Relaxed surfaces of TbPO4 (P21/c)

Miller indices refer to the conventional cell with roughly a = 6.3 Å, b = 6.8 Å, c = 7.9 Å, beta = 126.1°. A slab's termination, or an adsorbate's site, needn't be the most stable one. Unless it was free, the lattice is the bulk crystal's, which may come from another functional.

A (011) slab (48 O, 12 P and 12 Tb atoms), relaxed in r2SCAN+rVV10:
72
Lattice="6.2693 0 0 1.597 9.3029 0 0 0 30.1602" pbc="T T F"
O 4.13 2.06 7.674
O 6.199 3.498 8.463
P 5.175 2.376 8.741
Tb 2.127 2.272 8.845
O 6.126 1.184 9.113
O 4.18 5.791 9.231
O 2.382 0.068 9.498
O 2.043 4.435 9.491
O 4.272 2.808 9.932
O 5.976 7.783 9.977
Tb 6.202 5.397 10.097
P 2.994 5.487 10.111
O 1.979 6.654 10.284
P 4.923 8.755 10.555
Tb 1.729 8.879 10.753
O 1.972 2.165 11.058
O 4.229 0.482 11.267
O 3.494 5.036 11.513
O 3.933 8.105 11.551
O 6.233 3.615 11.666
P 0.987 2.586 12.155
Tb 4.054 2.677 12.172
O 5.974 6.191 12.269
O 6.439 1.326 12.535
O 1.445 7.951 12.929
O 1.938 3.087 13.237
Tb 3.788 6.635 13.332
P 6.857 6.746 13.387
O 1.611 5.741 13.936
O 3.952 1.098 13.95
O 4.159 4.377 14.036
O 3.578 8.792 14.262
O 5.844 7.219 14.441
O 5.968 2.812 14.726
Tb 6.119 0.47 14.761
P 2.901 0.523 14.913
P 4.965 3.853 15.248
O 1.899 1.564 15.434
Tb 1.748 3.906 15.4
O 3.62 6.46 15.72
O 5.886 4.887 15.898
O 5.304 9.302 16.124
O 3.914 3.278 16.21
O 1.583 7.938 16.224
P 2.607 6.933 16.773
Tb 5.675 7.044 16.828
O 5.929 1.289 16.923
O 1.749 5.728 17.232
O 1.427 3.05 17.626
O 3.49 7.488 17.891
Tb 3.812 1.699 17.989
P 0.61 1.79 18.005
O 1.633 0.761 18.494
O 5.53 5.574 18.609
O 5.969 8.643 18.647
O 3.637 3.894 18.893
O 5.894 2.211 19.103
Tb 1.465 4.8 19.407
P 4.54 4.924 19.605
O 1.216 7.025 19.876
P 6.47 8.192 20.049
Tb 3.262 8.282 20.064
O 3.594 1.568 20.229
O 3.487 5.896 20.183
O 5.484 4.308 20.662
O 7.421 9.244 20.669
O 5.284 7.888 20.929
O 1.74 3.192 21.047
Tb 5.739 2.104 21.316
P 2.692 2 21.419
O 1.668 0.878 21.697
O 3.736 2.316 22.486

A (010) slab (32 O, 8 P and 8 Tb atoms), relaxed in r2SCAN+rVV10:
48
Lattice="6.2693 0 0 1.597 6.3804 0 0 0 28.8968" pbc="T T F"
O 5.723 1.482 7.836
O 1.736 0.243 8.18
P 0.711 1.28 8.679
Tb 3.699 1.357 8.813
O 1.59 2.557 8.835
O 3.876 3.718 9.025
O 5.77 5.506 9.288
P 4.878 4.427 9.953
Tb 1.754 4.613 10.02
O 0.218 0.729 10.06
O 5.92 3.451 10.506
O 3.861 1.455 11.072
O 3.962 4.993 11.067
O 1.924 3.009 11.647
Tb 6.063 1.786 12.1
O 7.614 5.603 12.112
P 2.865 1.914 12.159
O 1.906 0.816 12.604
O 5.928 3.914 13.131
O 3.742 2.485 13.295
Tb 3.804 5.002 13.406
P 6.842 5.115 13.358
O 5.835 6.23 13.713
O 1.653 4.851 14.416
O 6.213 1.53 14.481
O 2.031 0.15 15.184
P 1.024 1.265 15.539
Tb 4.063 1.378 15.491
O 4.124 3.895 15.602
O 1.938 2.466 15.766
O 5.96 5.565 16.293
P 5.001 4.466 16.738
O 0.253 0.777 16.784
Tb 1.803 4.595 16.797
O 5.942 3.371 17.25
O 3.904 1.388 17.829
O 4.006 4.925 17.825
O 1.947 2.93 18.39
O 7.648 5.651 18.837
Tb 6.112 1.768 18.876
P 2.989 1.953 18.944
O 2.096 0.874 19.609
O 3.99 2.663 19.871
O 6.277 3.824 20.062
Tb 4.167 5.024 20.084
P 7.156 5.1 20.218
O 6.131 6.138 20.717
O 2.143 4.898 21.061

A (001) slab (32 O, 8 P and 8 Tb atoms), relaxed in r2SCAN+rVV10:
48
Lattice="6.2693 0 0 0 6.7701 0 0 0 27.8003" pbc="T T F"
O 0.67 2.427 7.717
O 0.356 5.466 8.248
O 4.804 1.036 8.37
P 5.777 2.2 8.687
O 4.751 3.378 8.846
Tb 2.549 2.23 9.021
O 2.428 6.739 9.065
P 1.373 5.639 9.341
Tb 4.638 5.672 9.37
O 2.288 4.418 9.651
O 0.307 1.948 10.01
O 0.548 5.908 10.635
O 4.432 0.555 10.988
O 2.603 2.227 11.411
O 4.325 4.694 11.445
P 3.432 1.061 12.032
Tb 0.213 1.019 12.103
O 2.391 0.009 12.43
O 0.039 3.39 12.376
Tb 2.163 4.434 12.492
P 5.236 4.456 12.657
O 4.353 1.503 13.164
O 6.012 5.695 13.152
O 4.221 4.095 13.755
O 2.048 2.675 14.046
O 0.258 1.076 14.648
O 1.917 5.267 14.636
P 1.033 2.314 15.144
Tb 4.106 2.336 15.308
O 6.23 3.38 15.424
O 3.878 6.761 15.371
Tb 6.057 5.751 15.697
P 2.838 5.709 15.768
O 1.944 2.076 16.355
O 3.667 4.543 16.39
O 1.838 6.215 16.812
O 5.722 0.862 17.166
O 5.962 4.822 17.79
O 3.981 2.352 18.149
Tb 1.631 1.098 18.43
P 4.897 1.131 18.459
O 3.842 0.031 18.736
Tb 3.72 4.54 18.78
O 1.518 3.392 18.954
P 0.492 4.57 19.113
O 1.465 5.734 19.43
O 5.913 1.304 19.553
O 5.6 4.343 20.084

A (031) slab (80 O, 20 P and 20 Tb atoms), relaxed in r2SCAN+rVV10:
120
Lattice="6.2693 0 0 -1.4783 20.3033 0 0 0 27.7194" pbc="T T F"
O 0.724 18.77 7.902
O 1.8 1.354 7.982
O 5.771 2.559 8.179
O 2.765 20.163 8.749
P 0.787 2.104 8.856
O 2.965 17.802 8.904
P 1.858 18.892 8.909
Tb 3.75 2.071 9.005
O 1.11 15.692 9.115
Tb -1.186 19.145 9.156
O 1.046 11.657 9.384
O 3.092 13.334 9.393
O 1.651 3.248 9.454
O -1.038 16.963 9.772
O 0.365 1.071 9.971
O 3.964 4.172 10.037
O -1.03 14.605 9.959
Tb 3.141 15.732 10.042
P -0.051 15.806 10.066
P 2.092 12.449 10.172
O 3.418 6.981 10.289
O 1.239 8.43 10.335
Tb 5.311 12.405 10.324
O 1.065 18.933 10.259
O -0.383 5.736 10.871
O 3.079 11.605 11.047
O 1.154 13.351 11.031
P 4.968 4.51 11.145
P 2.449 7.871 11.081
O 3.936 1.377 11.186
Tb 5.494 7.908 11.236
O 6.005 3.409 11.326
Tb 1.876 4.693 11.273
O 4.634 19.222 11.42
O 0.473 15.984 11.515
O 3.419 8.931 11.68
O 2.921 17.318 11.693
O -0.631 10.44 11.874
O 1.996 2.638 12.239
O 1.84 6.958 12.197
O 3.146 14.728 12.185
Tb 6.13 1.338 12.254
P 2.925 1.427 12.349
O 1.955 0.254 12.385
O 4.066 4.694 12.387
O 5.142 13.127 12.408
Tb 0.745 18.217 12.408
P 3.797 18.351 12.394
P 0.253 10.587 13.146
O 1.184 11.79 13.138
P 4.15 14.069 13.134
Tb 0.966 14.172 13.127
O 2.775 19.261 13.094
Tb 3.281 10.689 13.217
O 1.211 9.398 13.288
O 4.838 17.736 13.33
O 5.562 7.397 13.412
O 3.766 1.573 13.634
O 1.488 4.856 13.644
O 5.089 15.055 13.808
O 5.972 2.991 13.912
O 3.303 13.19 14.075
O 1.025 16.473 14.086
O -0.771 10.649 14.308
O 6.222 0.31 14.389
O 3.58 8.648 14.431
Tb 1.51 7.357 14.502
Tb 3.825 3.874 14.593
P 0.642 3.977 14.585
O 3.607 6.256 14.581
P 4.538 7.458 14.573
O 0.538 19.088 14.625
O -0.351 4.918 15.312
O 0.725 13.352 15.332
O 2.836 17.792 15.335
P -0.484 19.998 15.325
Tb 2.568 20.132 15.312
P 1.866 16.619 15.371
O 1.645 3.318 15.534
O 2.951 11.088 15.522
O 2.795 15.408 15.48
Tb 4.93 16.708 15.465
O 5.422 7.606 15.845
O 1.87 0.728 16.027
O 1.372 9.115 16.04
O 4.318 2.062 16.204
O -1.321 19.127 16.299
Tb 2.915 13.352 16.446
O 5.055 14.637 16.394
Tb -0.703 10.138 16.483
O 0.855 16.669 16.533
P 2.342 10.175 16.639
P -0.177 13.536 16.574
O 3.637 4.694 16.688
O 1.712 6.44 16.673
O 5.175 12.31 16.848
Tb 5.749 5.641 17.395
O 3.552 9.616 17.384
O 1.373 11.065 17.43
P 2.699 5.597 17.548
O 2.248 19.416 17.46
P 4.842 2.24 17.654
Tb 1.65 2.314 17.677
O 0.827 13.874 17.682
O 4.426 16.975 17.748
O 5.821 3.441 17.761
O 5.829 1.083 17.947
O 1.7 4.712 18.327
O 3.745 6.389 18.336
O 3.14 14.798 18.265
O 3.681 2.354 18.604
Tb 4.498 19.204 18.563
Tb 1.041 15.975 18.715
O 1.826 0.244 18.815
P 1.454 19.457 18.811
P 4.004 15.942 18.863
O 0.548 18.187 18.97
O -0.98 15.487 19.541
O 2.991 16.691 19.738
O 2.589 19.579 19.817

A (011) slab (80 O, 20 P and 20 Tb atoms), relaxed in r2SCAN+rVV10 with the first 48 atoms held:
120
Lattice="6.2693 0 0 1.597 9.3029 0 0 0 39.4468" pbc="T T F"
P 4.964 3.851 15.252
O 1.905 1.572 15.427
Tb 1.75 3.904 15.382
O 3.625 6.457 15.675
O 5.889 4.892 15.88
O 3.72 0.015 16.115
O 3.922 3.287 16.229
O 1.585 7.922 16.245
P 2.628 6.912 16.75
Tb 5.683 7.039 16.811
O 5.911 1.274 16.977
O 1.81 5.677 17.188
O 1.384 3.075 17.615
O 3.553 7.478 17.827
Tb 3.78 1.713 17.993
P 0.566 1.84 18.054
O 1.609 0.83 18.558
O 5.542 5.465 18.574
O 5.743 8.737 18.688
O 3.574 3.86 18.923
O 5.838 2.295 19.129
Tb 1.444 4.848 19.422
O 1.289 7.18 19.377
P 4.5 4.902 19.552
P 6.561 8.227 19.895
Tb 3.347 8.28 20.025
O 3.502 5.948 20.07
O 3.625 1.53 20.318
O 7.486 9.268 20.523
O 5.317 4.391 20.759
O 1.585 2.995 20.889
O 5.519 7.663 20.873
P 2.628 1.986 21.393
Tb 5.683 2.112 21.454
O 1.238 5.65 21.62
O 1.81 0.75 21.831
O 2.981 7.451 22.259
O 3.553 2.551 22.47
Tb 5.377 6.089 22.636
P 2.163 6.216 22.697
O 5.542 0.538 23.217
O 3.206 5.206 23.201
O 5.743 3.81 23.331
O 5.171 8.236 23.567
O 1.166 6.671 23.772
O 1.289 2.253 24.02
Tb 3.041 9.224 24.065
P 6.097 9.278 24.195
O 4.123 2.059 7.667
O 6.19 3.498 8.461
P 5.167 2.374 8.735
Tb 2.12 2.27 8.839
O 6.118 1.182 9.106
O 4.169 5.789 9.226
O 2.381 0.064 9.486
O 2.034 4.431 9.496
O 4.262 2.804 9.925
O 5.972 7.778 9.971
Tb 6.192 5.395 10.096
P 2.987 5.484 10.11
O 1.973 6.65 10.287
P 4.92 8.754 10.545
Tb 1.726 8.879 10.75
O 1.955 2.147 11.051
O 4.226 0.48 11.257
O 3.496 5.033 11.509
O 3.929 8.109 11.545
O 6.224 3.611 11.661
P 0.975 2.579 12.15
Tb 4.047 2.67 12.165
O 5.968 6.196 12.269
O 6.425 1.326 12.542
O 1.448 7.953 12.924
O 1.932 3.085 13.224
Tb 3.789 6.633 13.323
P 6.859 6.75 13.382
O 3.952 1.097 13.938
O 1.611 5.739 13.92
O 4.154 4.357 14.035
O 3.574 8.794 14.265
O 5.854 7.228 14.441
O 5.966 2.8 14.748
Tb 6.113 0.472 14.787
P 2.903 0.527 14.905
P 6.56 3.298 24.542
O 3.497 1.025 24.699
Tb 3.35 3.353 24.66
O 5.206 5.9 25.006
O 1.217 4.334 25.181
O 6.907 8.772 25.411
O 5.511 2.728 25.508
O 3.18 7.389 25.527
P 4.201 6.378 26.065
Tb 7.272 6.495 26.124
O 1.263 0.741 26.223
O 3.343 5.175 26.523
O 3.038 2.499 26.904
O 5.093 6.932 27.177
P 2.219 1.246 27.297
Tb 5.416 1.156 27.282
O 3.24 0.214 27.785
O 0.862 5.02 27.902
O 7.564 8.095 27.938
O 5.237 3.345 28.19
O 1.24 1.678 28.396
Tb 3.065 4.249 28.696
P 6.141 4.374 28.901
O 2.818 6.478 29.16
P 1.805 7.644 29.336
Tb 4.869 7.733 29.351
O 5.201 1.021 29.521
O 5.089 5.35 29.475
O 0.813 3.761 29.961
O 2.757 8.697 29.951
O 6.891 7.339 30.221
O 3.345 2.643 30.34
Tb 1.074 1.555 30.608
P 4.297 1.451 30.712
O 3.273 0.328 30.986
O 5.34 1.766 31.78
